Relaxed crystal structures

Sr3In2UO9 (P21/c), relaxed in r2SCAN:
{"group": "P2_1/c", "cell": {"a": 8.317, "b": 5.938, "c": 19.393, "beta": 115.25}, "sites": [["Sr", "4e", 0.0783, 0.034, 0.8405], ["Sr", "4e", 0.2287, 0.5451, 0.0026], ["Sr", "4e", 0.3889, 0.0432, 0.1535], ["In", "2a", 0, 0, 0], ["In", "2b", 0.5, 0, 0], ["In", "4e", 0.1674, 0.5024, 0.1676], ["U", "4e", 0.3341, -0.0004, 0.332], ["O", "4e", 0.1102, 0.2086, 0.572], ["O", "4e", 0.1212, 0.0232, 0.3605], ["O", "4e", 0.1335, 0.7083, 0.6004], ["O", "4e", 0.1941, 0.2013, 0.2374], ["O", "4e", 0.216, 0.7118, 0.2677], ["O", "4e", 0.2339, 0.5329, 0.4772], ["O", "4e", 0.44, 0.2133, 0.8969], ["O", "4e", 0.4569, 0.0264, 0.7], ["O", "4e", 0.4784, 0.6974, 0.9268]]}

SrInAlTe4 (I222), relaxed in r2SCAN:
{"group": "I222", "cell": {"a": 8.459, "b": 8.363, "c": 6.945}, "sites": [["Sr", "2a", 0, 0, 0], ["Al", "2b", 0.5, 0, 0], ["In", "2d", 0, 0.5, 0], ["Te", "8k", 0.3265, 0.1794, 0.2314]]}
